Relaxed point defects in NiMn3O8 (P4332)

Each is one defect in a periodic cell, named by the atoms that it adds and removes. Nearby atoms may have rearranged, and its site needn't be the most stable one. Unless it was free, the lattice is the bulk crystal's, which may come from another functional.

One O vacancy (Mn24Ni8O63, net moment 72 μB), relaxed in r2SCAN+U:
95
Lattice="-8.0079 -8.0079 0 0 8.0079 8.0079 -8.0079 0 -8.0079" pbc="T T T"
Mn -10.996 -4.963 -5.017
Mn -13.032 -2.953 -4.987
Ni -7.01 -0.998 -5.004
Mn -8.988 1.002 -5.031
O -12.907 -4.856 -4.893
O -11.132 -3.063 -4.882
O -8.878 -0.896 -4.921
O -7.094 0.869 -4.902
O -11.11 -4.851 -3.118
O -12.894 -3.084 -3.1
O -7.113 -0.915 -3.137
O -8.889 0.879 -3.129
Mn -13.002 -4.989 -2.989
Ni -11.025 -2.988 -3.013
Mn -9.012 -1.024 -3.028
Mn -6.985 0.98 -3.004
O -9.158 -2.916 -2.907
O -10.911 -1.123 -2.92
O -5.092 1.119 -2.879
O -6.895 2.882 -2.878
O -10.94 -2.896 -1.146
O -9.132 -1.13 -1.121
Mn -3.018 -0.988 -1.051
O -6.868 1.083 -1.1
O -5.112 2.882 -1.094
Mn -7.014 -5.044 -0.999
Mn -9.048 -3.036 -1.008
Mn -11.041 -0.995 -1.024
Ni -13.015 1.004 -0.998
Ni -5 1.015 -1.012
Mn -7.011 2.982 -0.974
Mn -9.039 4.983 -1.003
O -8.918 -4.928 -0.875
O -7.144 -3.131 -0.871
O -12.931 -0.861 -0.895
O -4.92 -0.85 -0.903
O -11.148 0.902 -0.918
O -3.135 0.916 -0.936
O -8.909 3.088 -0.866
O -7.135 4.882 -0.874
O -7.156 -4.961 0.915
O -8.937 -3.138 0.891
O -11.138 -0.872 0.878
O -3.057 -0.853 0.859
O -12.911 0.924 0.868
O -4.895 0.931 0.853
O -7.146 3.109 0.92
O -8.931 4.872 0.898
Ni -9.021 -5.012 0.994
Mn -7.039 -3.087 1.025
Mn -13.042 -0.97 1.004
Mn -4.966 -0.967 0.993
Mn -11.012 1.032 0.979
Mn -2.995 1.044 0.959
Ni -9.012 3.007 1.001
Mn -7.038 5.009 1.028
O -5.178 -2.838 1.098
O -9.11 1.138 1.088
O -1.103 1.14 1.077
O -10.879 2.928 1.093
O -2.871 2.934 1.096
O -5.135 5.136 1.127
O -6.929 6.909 1.139
O -6.923 -2.836 2.882
O -5.167 -1.061 2.862
O -10.9 1.146 2.875
O -2.881 1.131 2.866
O -9.106 2.92 2.865
O -1.087 2.902 2.861
O -6.909 5.145 2.922
O -5.145 6.929 2.903
Ni -7.01 -0.986 3.017
Mn -8.985 1.008 2.988
Mn -2.982 3.034 3.001
Mn -5.008 5.034 3.03
O -8.879 -0.876 3.081
O -7.102 0.879 3.112
O -4.883 3.131 3.125
O -3.109 4.926 3.136
O -8.894 0.887 4.886
O -3.087 3.139 4.897
O -4.872 4.902 4.921
Mn -8.998 -1.016 4.983
O -7.142 -0.892 4.993
Mn -6.993 0.959 5.016
Mn -4.983 3.001 5.027
Ni -3.004 5.009 5.002
O -5.093 1.101 5.145
O -6.884 2.887 5.13
O -1.138 5.093 5.108
O -2.91 6.873 5.078
O -6.874 1.091 6.919
O -5.115 2.87 6.922
O -2.924 5.117 6.866
O -1.134 6.887 6.888
